Relaxed point defects in BaMoO4 (I41/a)

Each is one defect in a periodic cell, named by the atoms that it adds and removes. Nearby atoms may have rearranged, and its site needn't be the most stable one. Unless it was free, the lattice is the bulk crystal's, which may come from another functional.

One interstitial H atom (Ba6HMo6O24, net moment 1 μB), relaxed in r2SCAN with the lattice free:
37
Lattice="8.5286 8.4584 -6.4346 11.3493 5.7426 -12.762 17.0514 17.0422 -25.5809" pbc="T T T"
O 29.95 26.286 -37.821
Ba 28.419 24.175 -36.831
O 27.772 22.633 -34.638
O 23.998 19.266 -31.308
Mo 22.681 18.533 -30.364
Ba 25.692 21.238 -30.38
O 23.457 22.591 -29.527
O 21.936 19.798 -29.376
O 20.551 17.233 -28.21
O 24.778 19.848 -28.118
Mo 19.872 18.525 -27.209
Ba 22.655 21.329 -27.229
O 18.551 17.805 -26.27
O 21.172 19.165 -26.19
O 18.559 15.009 -25.017
O 21.194 16.372 -24.965
Mo 19.883 15.644 -24.022
O 19.201 16.926 -23.016
O 17.796 14.305 -21.799
Mo 17.063 15.606 -20.841
O 15.686 14.961 -19.921
O 18.309 16.352 -19.827
O 15.806 11.798 -18.944
O 18.36 13.671 -18.769
Mo 17.328 12.422 -18.021
Ba 14.166 10.088 -17.556
O 16.316 13.716 -16.774
O 12.026 11.498 -16.607
H 15.823 13.089 -16.209
O 13.51 8.558 -15.36
O 14.963 11.837 -15.13
Ba 11.304 9.955 -14.411
Mo 14.023 12.977 -14.142
O 12.765 11.973 -13.415
O 9.19 8.567 -10.289
Ba 8.596 7.06 -8.091
O 6.852 5.287 -6.693
